Relaxed surfaces of NdPd3Si2 (Imma)

Miller indices refer to the conventional cell with roughly a = 7.2 Å, b = 9.9 Å, c = 5.8 Å. A slab's termination, or an adsorbate's site, needn't be the most stable one. Unless it was free, the lattice is the bulk crystal's, which may come from another functional.

A (231) slab (10 Nd, 30 Pd and 20 Si atoms), relaxed in r2SCAN:
60
Lattice="6.7927 0 0 1.0493 13.4199 0 0 0 26.3122" pbc="T T F"
Pd 5.106 12.598 8.053
Si 4.468 4.21 8.539
Si 6.454 5.79 8.486
Nd 2.04 8.31 8.474
Pd 5.008 1.833 8.639
Nd 1.926 1.997 8.564
Si 4.544 10.298 8.58
Pd 2.512 11.68 8.722
Si 7.318 13.142 8.775
Pd 2.188 5.083 8.898
Pd 5.75 8.168 8.961
Pd 6.742 10.833 9.609
Pd 6.536 3.802 10.087
Si 6.021 1.503 10.734
Pd 0.601 6.502 10.699
Si 2.183 10.408 10.726
Nd 4.586 12.899 10.767
Pd 3.906 3.038 10.927
Nd 4.272 6.42 10.865
Si 6.921 8.817 10.98
Si 1.856 4.356 11.145
Pd 4.626 9.676 11.119
Pd 1.408 12.758 11.151
Pd 1.357 2.033 11.724
Pd 2.203 8.419 12.248
Si 1.638 6.155 12.9
Pd 3.015 11.144 12.912
Si 3.457 1.691 13.039
Nd 5.996 4.101 13.102
Pd 5.82 0.873 13.156
Pd 6.344 7.583 13.156
Nd 6.692 11.064 13.21
Si 1.39 0.055 13.274
Pd 2.881 4.021 13.4
Si 4.257 9.01 13.412
Pd 3.693 6.746 14.064
Pd 4.538 13.132 14.589
Pd 4.488 2.407 15.161
Pd 1.27 5.489 15.193
Si 4.04 10.81 15.167
Si 5.767 6.349 15.332
Nd 1.624 8.746 15.447
Pd 1.989 12.128 15.385
Nd 1.31 2.267 15.545
Si 5.618 0.242 15.578
Si 3.713 4.758 15.586
Pd 5.295 8.664 15.613
Pd 6.153 11.364 16.225
Pd 5.947 4.332 16.703
Pd 6.938 6.998 17.351
Pd 3.708 10.082 17.415
Si 5.371 2.023 17.538
Pd 3.384 3.486 17.59
Si 1.352 4.867 17.732
Nd 3.97 13.169 17.748
Pd 7.681 13.332 17.673
Nd 3.856 6.856 17.838
Si 6.235 9.375 17.827
Si 1.428 10.955 17.773
Pd 0.79 2.567 18.259

A (101) slab (12 Nd, 36 Pd and 24 Si atoms), relaxed in r2SCAN:
72
Lattice="6.7927 0 0 1.2975 13.5234 0 0 0 28.8901" pbc="T T F"
Pd 2.107 8.86 8.435
Nd 5.929 4.649 8.535
Nd 6.808 11.238 8.603
Pd 5.89 1.437 8.904
Pd 2.519 4.465 8.932
Pd 6.318 7.931 8.879
Pd 3.257 11.366 8.851
Si 3.731 2.435 9.048
Si 1.523 6.625 9.017
Si 4.374 9.266 9.006
Si 2.242 13.496 9.051
Pd 3.227 0.223 9.923
Pd 3.864 6.929 9.9
Si 3.956 4.551 10.846
Si 4.603 11.269 10.808
Si 6.979 13.449 10.771
Nd 1.176 2.504 10.939
Si 6.232 6.601 10.863
Nd 1.798 9.198 11.194
Pd 4.784 2.189 11.362
Pd 1.748 5.655 11.371
Pd 5.386 8.927 11.36
Pd 2.397 12.331 11.35
Pd 6.604 11.418 12.291
Pd 5.977 4.637 12.409
Nd 3.165 0.269 13.109
Pd 6.324 0.479 13.079
Pd 3.273 3.893 13.092
Pd 6.947 7.248 13.115
Pd 3.945 10.678 13.108
Nd 3.839 6.977 13.204
Si 5.396 2.629 13.67
Si 1.231 5.029 13.675
Si 6.039 9.418 13.656
Si 1.865 11.789 13.653
Pd 0.999 2.639 14.445
Pd 1.647 9.401 14.445
Si 0.766 0.248 15.215
Si 3.394 2.649 15.221
Si 1.429 7.012 15.237
Si 4.049 9.383 15.235
Nd 6.249 11.824 15.686
Pd 5.516 1.385 15.798
Pd 2.466 4.798 15.811
Nd 5.625 5.009 15.781
Pd 6.143 8.123 15.782
Pd 3.141 11.554 15.775
Pd 2.812 0.641 16.481
Pd 3.483 7.383 16.599
Pd 4.006 3.089 17.528
Pd 0.898 6.47 17.54
Pd 4.701 9.874 17.53
Pd 1.546 13.146 17.519
Nd 1.497 9.603 17.696
Si 4.834 0.727 18.044
Nd 0.822 2.773 17.951
Si 3.856 12.2 18.028
Si 3.108 5.352 18.12
Si 5.485 7.532 18.082
Pd 5.563 5.055 18.967
Pd 6.224 11.872 18.99
Si 5.059 2.842 19.842
Si 1.053 5.305 19.839
Si 5.714 9.535 19.884
Si 1.771 12.176 19.873
Pd 6.271 0.813 19.958
Pd 2.9 3.84 19.986
Pd 6.83 7.435 20.039
Pd 3.769 10.87 20.011
Nd 3.279 7.563 20.287
Nd 2.861 0.629 20.355
Pd 1.188 9.941 20.455

A (111) slab (12 Nd, 36 Pd and 24 Si atoms, net moment 1.5 μB), relaxed in r2SCAN with the first 26 atoms held:
72
Lattice="9.1362 0 0 -3.5655 10.9981 0 0 0 27.5335" pbc="T T F"
Nd 2.988 10.008 11.625
Nd 4.588 4.602 11.834
Si 0.357 2.847 12.151
Pd 0.342 7.669 12.551
Pd 4.911 7.669 12.551
Pd 1.504 5.007 12.748
Si -1.917 8.595 12.712
Pd -0.279 10.506 12.748
Si 4.925 1.419 12.784
Pd 2.665 2.345 12.946
Pd 7.233 2.345 12.946
Si 2.651 7.167 13.345
Nd -1.58 5.412 13.662
Nd 0.019 0.006 13.872
Si 1.359 9.249 14.188
Pd 0.342 3.073 14.588
Pd 4.911 3.073 14.588
Si 2.651 3.999 14.749
Pd 6.072 0.411 14.785
Pd 4.289 5.91 14.785
Si 5.927 7.821 14.821
Pd -0.9 8.747 14.983
Pd 3.668 8.747 14.983
Si 7.219 2.57 15.383
Nd 2.988 0.816 15.699
Nd 1.022 6.408 15.909
Nd 7.597 2.75 7.92
Si 3.81 1.196 8.163
Pd -0.464 5.619 8.63
Si 1.702 6.682 8.629
Si 4.821 10.588 8.713
Pd 3.946 5.776 8.777
Pd 6.043 0.433 8.941
Pd 1.552 0.534 8.896
Pd 3.262 8.703 8.878
Pd 5.009 3.221 8.979
Si 6.307 5.447 9.025
Nd 1.884 3.581 9.395
Nd -0.095 9.177 9.514
Si 4.971 7.498 10.09
Pd 8.452 1.292 10.493
Pd 3.826 1.189 10.571
Si 6.17 2.07 10.747
Pd 7.619 4.069 10.717
Si 0.354 6.007 10.798
Pd -3.108 9.646 10.826
Pd -1.904 6.935 10.915
Pd 2.67 6.936 10.976
Si 1.609 0.782 11.304
Si 5.967 4.636 16.229
Pd 1.34 9.48 16.557
Pd 5.914 9.481 16.618
Pd -2.018 6.77 16.708
Si 3.656 10.409 16.736
Pd -0.043 1.349 16.817
Si 1.406 3.348 16.787
Pd -0.876 4.126 17.041
Pd 3.75 4.228 16.963
Si -0.96 8.918 17.444
Nd 4.106 7.239 18.019
Nd 5.692 1.837 18.139
Si -2.296 10.969 18.508
Pd 2.567 2.197 18.555
Pd 6.023 4.884 18.638
Pd 1.532 4.984 18.592
Pd 0.748 7.713 18.656
Si -0.811 5.828 18.821
Pd 0.064 10.64 18.757
Si 2.308 9.734 18.905
Pd 4.474 10.797 18.903
Si 3.766 4.221 19.371
Nd -0.022 2.668 19.613

A (120) slab (12 Nd, 36 Pd and 24 Si atoms, net moment 2.1 μB), relaxed in r2SCAN:
72
Lattice="5.7074 0 0 0 17.4549 0 0 0 27.8484" pbc="T T F"
Nd 1.663 4.72 7.866
Si 1.602 9.291 8.623
Si 4.125 0.601 8.66
Pd 4.19 3.005 8.752
Pd 0.047 16.275 8.843
Pd 5.64 7.579 8.853
Pd 1.543 11.676 8.884
Si 4.609 5.384 9.022
Pd 2.85 7.224 9.052
Si 1.093 14.108 9.11
Pd 2.827 15.92 9.108
Nd 4.465 10.46 9.435
Nd 1.31 1.498 9.59
Si 4.621 14.851 10.33
Si 1.065 6.189 10.409
Pd 2.868 4.6 10.708
Pd 2.839 13.352 10.718
Si 3.981 2.294 11.04
Pd 5.687 4.082 11.06
Pd 1.322 8.536 11.106
Si 1.801 11.036 11.136
Pd 0.05 12.821 11.098
Pd 4.371 17.203 11.096
Nd 4.128 7.329 11.74
Nd 1.574 16.033 11.777
Pd 0.019 1.738 12.648
Si 1.775 3.391 12.561
Pd 5.674 10.475 12.637
Si 3.917 12.11 12.554
Pd 1.417 5.942 12.823
Pd 4.305 14.678 12.789
Pd 2.882 1.237 13.045
Pd 2.816 9.938 13.095
Si 1.037 8.299 13.444
Si 4.646 17.022 13.444
Nd 4.442 4.336 13.906
Nd 1.265 13.039 13.942
Si 1.061 0.354 14.405
Si 4.67 9.076 14.404
Pd 2.891 7.437 14.753
Pd 2.826 16.139 14.804
Pd 4.291 11.433 15.025
Pd 1.403 2.697 15.059
Pd 0.033 6.9 15.211
Pd 5.688 15.637 15.2
Si 1.791 5.265 15.294
Si 3.932 13.984 15.288
Nd 4.134 1.343 16.071
Nd 1.579 10.047 16.108
Si 3.907 6.339 16.712
Pd 4.385 8.839 16.742
Pd 1.337 0.173 16.752
Pd 5.657 4.554 16.75
Pd 0.021 13.293 16.789
Si 1.726 15.081 16.808
Pd 2.868 4.023 17.131
Pd 2.84 12.776 17.141
Si 4.643 11.187 17.439
Si 1.087 2.524 17.518
Nd 4.398 15.877 18.258
Nd 1.242 6.915 18.413
Pd 2.88 1.456 18.74
Si 4.614 3.268 18.738
Pd 2.857 10.151 18.796
Si 1.099 11.992 18.826
Pd 5.66 1.1 19.005
Pd 4.165 5.699 18.964
Pd 0.067 9.796 18.996
Pd 1.518 14.371 19.097
Si 4.105 8.084 19.226
Si 1.582 16.775 19.189
Nd 4.044 12.656 19.982

A (101) slab (6 Nd, 18 Pd and 12 Si atoms), relaxed in r2SCAN with the first 12 atoms held:
36
Lattice="6.7927 0 0 -0.6487 6.7617 0 0 0 27.992" pbc="T T F"
Pd 0.23 0.253 12.217
Pd 3.302 3.634 12.217
Nd 3.87 0.521 12.318
Si 1.204 2.487 12.74
Si 5.433 4.817 12.74
Pd 1.024 4.865 13.547
Si 1.493 0.481 14.354
Si 3.408 4.912 14.354
Nd 5.62 2.447 14.776
Pd 2.467 2.715 14.877
Pd 5.539 6.095 14.877
Pd 3.546 0.165 15.775
Nd 5.976 2.839 7.721
Pd 2.536 3.064 8.008
Pd 5.879 6.198 8.008
Si 1.633 0.861 8.153
Si 3.773 5.089 8.153
Pd 3.894 0.547 9.023
Si 6.358 0.812 9.934
Si 3.922 3.026 9.934
Nd 1.203 5.061 10.032
Pd 1.785 1.926 10.482
Pd 4.818 5.342 10.482
Pd 5.958 2.819 11.382
Pd 0.902 1.096 16.627
Pd 4.077 4.384 16.627
Nd 0.861 4.685 16.796
Si 3.162 2.137 17.17
Si 4.897 6.732 17.17
Pd 5.583 2.407 18.081
Si 1.142 2.15 18.979
Si 5.103 4.723 18.979
Pd 0.057 0.073 19.141
Pd 3.14 3.445 19.141
Nd 2.705 6.714 19.402
Pd 0.575 4.371 19.575

A (011) slab (6 Nd, 18 Pd and 12 Si atoms, net moment 2.5 μB), relaxed in r2SCAN with the first 12 atoms held:
36
Lattice="6.7927 0 0 -3.0465 6.0713 0 0 0 29.2535" pbc="T T F"
Nd -2.923 5.995 12.724
Pd -1.28 3.292 12.851
Pd 0.23 5.739 12.851
Nd 1.873 3.035 12.979
Si 4.539 1.391 14.136
Si -0.711 4.63 14.82
Pd 2.441 0.996 15.333
Pd -0.2 2.219 15.333
Pd 3.951 3.443 15.333
Pd 1.673 5.255 15.333
Si -2.736 5.88 15.846
Si 1.853 3.048 16.53
Nd -0.523 4.514 7.772
Pd 1.067 1.685 7.962
Pd 2.719 4.362 7.962
Nd 4.234 1.579 8.178
Si -2.839 5.943 9.226
Si 1.604 3.202 9.665
Pd -0.428 1.98 10.417
Pd 1.785 5.566 10.417
Pd 2.273 0.924 10.471
Pd 3.94 3.626 10.471
Si -0.464 4.478 10.827
Si 4.323 1.524 11.653
Nd 4.523 1.401 17.686
Pd 0.831 1.148 17.844
Pd 3.093 4.814 17.844
Nd -0.551 4.531 17.875
Si 1.995 2.96 19.047
Si -2.905 5.984 19.894
Pd 2.547 0.907 20.194
Pd 4.078 3.388 20.194
Pd -0.053 2.516 20.26
Pd 1.473 4.99 20.26
Si 4.89 1.174 20.868
Si -0.876 4.732 20.995

A (121) slab (8 Nd, 24 Pd and 16 Si atoms, net moment 0.9 μB), relaxed in r2SCAN with the first 18 atoms held:
48
Lattice="6.7927 0 0 -1.3485 9.0361 0 0 0 28.3147" pbc="T T F"
Pd 5.026 0.404 11.767
Pd 4.352 4.922 11.767
Nd 1.873 0.26 12.014
Si 4.457 2.604 12.677
Pd 2.073 3.408 12.762
Si -0.31 4.212 12.848
Nd 2.274 6.555 13.51
Pd -0.205 1.893 13.758
Pd -0.879 6.411 13.758
Si 4.651 8.557 13.885
Pd 3.947 0.871 14.43
Si 1.893 2.221 14.975
Pd 0.631 4.367 15.102
Pd -0.043 8.885 15.102
Nd 4.271 4.223 15.349
Si 0.062 6.566 16.012
Pd 4.471 7.37 16.097
Si 2.087 8.174 16.183
Pd 4.527 2.264 7.988
Si 2.434 3.268 8.345
Pd 1.19 5.279 8.631
Nd 4.767 5.635 8.673
Pd 1.957 0.885 8.757
Si 0.665 7.563 9.064
Si 4.23 0.295 9.404
Pd 5.197 8.452 9.629
Nd -0.195 2.621 10.002
Pd 3.464 2.414 10.542
Pd 2.754 7.024 10.471
Si 2.235 4.612 10.621
Pd 0.115 6.061 11.093
Si 4.871 7.286 11.703
Nd 6.008 1.443 16.965
Pd 2.893 1.31 17.054
Si 1.699 3.472 17.134
Pd 2.181 5.879 17.146
Pd -0.32 4.596 17.76
Si 4.346 6.183 18.215
Pd 3.823 3.771 18.321
Pd 2.919 8.328 18.455
Nd -0.003 8.105 18.921
Pd 1.34 2.256 19.207
Si 3.685 1.532 19.404
Si 5.885 3.174 19.797
Pd 5.89 0.785 20.074
Nd 1.86 4.973 20.171
Pd 5.48 5.492 20.186
Si 4.055 7.411 20.426

A (010) slab (6 Nd, 18 Pd and 12 Si atoms, net moment 1.8 μB), relaxed in r2SCAN with the first 12 atoms held:
36
Lattice="5.7074 0 0 0 7.134 0 0 0 28.8698" pbc="T T F"
Si 4.674 0 12.787
Si 3.887 3.567 12.787
Pd 2.854 1.438 13.569
Pd 0 2.129 13.569
Pd 0 5.005 13.569
Pd 2.854 5.696 13.569
Si 1.034 0 14.35
Si 1.82 3.567 14.35
Nd 4.134 0 16.082
Pd 1.427 1.784 16.082
Nd 4.427 3.567 16.082
Pd 1.427 5.351 16.082
Si 0.965 0 7.881
Si 1.889 3.567 7.881
Pd 2.809 1.411 8.583
Pd 0.045 2.156 8.583
Pd 0.045 4.978 8.583
Pd 2.809 5.723 8.583
Si 4.641 0 9.272
Si 3.92 3.567 9.272
Nd 1.578 0 11.052
Pd 4.281 1.784 11.053
Nd 1.275 3.567 11.052
Pd 4.281 5.351 11.053
Si 1.021 0 17.833
Si 1.833 3.567 17.833
Pd 2.866 1.439 18.537
Pd 5.695 2.128 18.537
Pd 5.695 5.006 18.537
Pd 2.866 5.695 18.537
Si 4.672 0 19.497
Si 3.89 3.567 19.497
Nd 1.698 0 21.032
Pd 4.281 1.784 21.017
Nd 1.156 3.567 21.032
Pd 4.281 5.351 21.017

A (120) slab (12 Nd, 36 Pd and 24 Si atoms, net moment 1.8 μB), relaxed in r2SCAN with the first 24 atoms held:
72
Lattice="5.7074 0 0 0 17.4549 0 0 0 27.2096" pbc="T T F"
Nd 1.574 4.344 11.869
Nd 4.134 13.071 11.869
Si 3.887 0.43 12.508
Si 1.82 9.158 12.508
Pd 0 7.532 12.698
Pd 0 16.26 12.698
Pd 4.281 2.886 12.897
Pd 1.427 11.613 12.897
Pd 2.854 6.967 13.096
Pd 2.854 15.694 13.096
Si 4.674 5.342 13.285
Si 1.034 14.069 13.285
Nd 1.28 1.428 13.924
Nd 4.427 10.156 13.924
Si 1.034 6.242 14.563
Si 4.674 14.969 14.563
Pd 2.854 4.617 14.752
Pd 2.854 13.344 14.752
Pd 1.427 8.698 14.952
Pd 4.281 17.425 14.952
Pd 0 4.051 15.151
Pd 0 12.779 15.151
Si 3.887 2.426 15.34
Si 1.82 11.153 15.34
Nd 4.023 1.823 7.905
Nd 1.684 10.55 7.905
Si 4.084 6.294 8.418
Si 1.624 15.022 8.418
Pd 5.675 4.517 8.74
Pd 0.033 13.245 8.74
Pd 4.066 8.663 8.827
Pd 1.641 17.391 8.827
Si 1.085 2.385 9.032
Si 4.622 11.113 9.032
Pd 2.808 4.247 9.076
Pd 2.9 12.975 9.076
Nd 1.277 7.206 9.632
Nd 4.431 15.933 9.632
Si 4.638 3.334 10.495
Si 1.069 12.062 10.495
Pd 2.845 1.722 10.668
Pd 2.863 10.449 10.668
Pd 0.004 1.14 11.026
Pd 4.336 5.776 10.951
Pd 5.704 9.868 11.026
Pd 1.371 14.503 10.951
Si 3.891 8.226 11.2
Si 1.817 16.953 11.2
Nd 4.096 7.144 16.097
Nd 1.612 15.871 16.097
Si 1.825 3.401 16.652
Si 3.883 12.129 16.652
Pd 0.041 1.677 16.751
Pd 5.667 10.404 16.751
Pd 1.28 5.886 16.86
Pd 4.427 14.614 16.86
Pd 2.842 1.076 17.137
Pd 2.866 9.803 17.137
Si 1.054 8.329 17.496
Si 4.653 17.056 17.496
Nd 4.476 4.064 18.429
Nd 1.232 12.792 18.429
Si 1.098 0.358 18.724
Pd 2.84 7.279 18.74
Si 4.609 9.086 18.724
Pd 2.867 16.006 18.74
Pd 1.565 2.821 18.917
Pd 4.142 11.548 18.917
Pd 5.612 6.893 19.003
Pd 0.095 15.621 19.003
Si 1.608 5.19 19.311
Si 4.099 13.917 19.311

A (141) slab (10 Nd, 30 Pd and 20 Si atoms, net moment 1.9 μB), relaxed in r2SCAN with the first 24 atoms held:
60
Lattice="9.1362 0 0 -2.5629 10.2334 0 0 0 26.7512" pbc="T T F"
Si 1.648 1.093 11.346
Pd 6.072 4.588 11.328
Si 1.359 8.083 11.311
Pd 3.908 0.253 11.769
Pd 8.476 0.253 11.769
Nd 2.988 5.458 11.819
Si 4.925 2.499 12.139
Pd -0.279 6.529 12.423
Si 6.216 0.325 12.707
Nd 5.59 7.599 13.027
Pd 2.665 2.571 13.076
Pd 7.233 2.571 13.076
Si 0.357 1.731 13.5
Si 7.219 4.975 13.535
Pd 2.506 8.47 13.518
Pd 0.342 4.135 13.959
Pd 4.911 4.135 13.959
Nd -0.577 9.34 14.009
Si 1.359 6.381 14.328
Pd 7.855 0.177 14.612
Si 2.651 4.207 14.896
Nd 4.588 1.247 15.216
Pd -0.9 6.453 15.266
Pd 3.668 6.453 15.266
Si 0.275 4.57 8.052
Si 1.591 2.703 8.302
Pd 7.192 4.914 8.822
Nd 0.742 10.005 8.759
Pd 2.613 5.028 8.881
Si 4.876 4.232 9.109
Si 2.57 7.504 9.133
Pd 0.504 0.805 9.293
Nd 6.601 1.642 9.58
Pd 0.307 6.539 9.585
Pd 4.828 6.637 9.636
Si 5.923 8.905 9.828
Pd 3.408 2.567 10.129
Si 7.175 6.746 10.345
Nd -0.015 3.742 10.929
Pd 3.689 8.947 10.853
Pd -0.921 8.877 10.965
Pd 1.502 1.899 15.571
Si 5.933 5.583 15.705
Si 3.665 8.84 15.704
Pd 1.318 8.09 16.028
Pd 6.003 8.073 16.029
Nd 7.503 2.915 16.419
Si 0.339 0.019 16.773
Pd 4.198 4.234 16.881
Si -0.864 7.976 17.274
Pd 7.191 0.003 17.392
Pd 2.69 0.07 17.367
Nd 1.06 5.202 17.461
Pd 7.086 5.937 17.749
Si 2.757 2.547 17.773
Pd 4.962 1.683 17.986
Si 2.395 9.524 17.955
Pd 0.485 1.963 18.159
Nd 4.327 7.01 18.251
Pd 1.038 7.796 18.78

A (112) slab (10 Nd, 30 Pd and 20 Si atoms, net moment 2.1 μB), relaxed in r2SCAN with the first 23 atoms held:
60
Lattice="6.7927 0 0 3.0975 11.7616 0 0 0 27.8143" pbc="T T F"
Pd 7.023 3.108 11.603
Nd 3.87 3.394 11.596
Si 3.408 8.229 11.816
Pd 5.539 9.522 11.852
Pd 2.897 10.632 12.368
Si 6.082 1.272 12.92
Pd 7.049 11.741 12.884
Nd 5.62 6.107 13.14
Pd 2.467 6.394 13.133
Si 1.493 4.128 13.495
Pd 1.673 1.622 13.649
Si 4.951 10.878 13.803
Pd 3.977 8.612 14.165
Nd 7.616 8.898 14.158
Si 4.057 1.972 14.378
Pd 6.187 3.265 14.414
Pd 3.546 4.374 14.93
Pd 7.697 5.483 15.446
Si 3.035 6.776 15.482
Pd 3.115 0.136 15.695
Nd 9.366 11.612 15.702
Si 5.239 9.632 16.057
Pd 5.419 7.126 16.211
Si 1.534 2.161 7.808
Pd 6.412 0.887 8.01
Pd 4.817 6.947 8.085
Nd 7.831 6.704 8.197
Si 4.124 4.695 8.525
Pd 3.787 2.164 8.607
Si 7.447 11.53 8.582
Nd 3.23 9.651 8.931
Pd 6.488 9.4 9.038
Si 6.233 2.937 9.251
Pd 1.824 4.044 9.268
Pd 6.036 5.302 10.135
Si 5.367 7.667 10.244
Pd 3.331 6.2 10.382
Nd 1.836 0.543 10.489
Pd 5.489 0.916 10.602
Si 7.661 10.361 10.913
Pd 7.783 7.791 11.048
Si 8.11 5.311 11.312
Si 5.568 4.643 16.393
Pd 4.687 2.331 16.702
Nd 1.519 2.636 16.681
Pd 3.19 8.802 16.935
Si 7.892 7.37 17.029
Pd 7.301 9.748 17.201
Pd 4.653 10.997 18.022
Si 3.911 0.336 18.067
Pd 6.77 5.672 18.292
Nd 3.174 5.389 18.448
Pd 6.262 0.989 18.759
Si 5.717 3.569 18.769
Si 9.189 10.288 18.804
Nd 5.472 8.326 19.088
Pd 8.503 8.044 19.21
Pd 3.772 2.372 19.322
Pd 1.153 3.313 19.407
Si 1.837 1.049 19.545
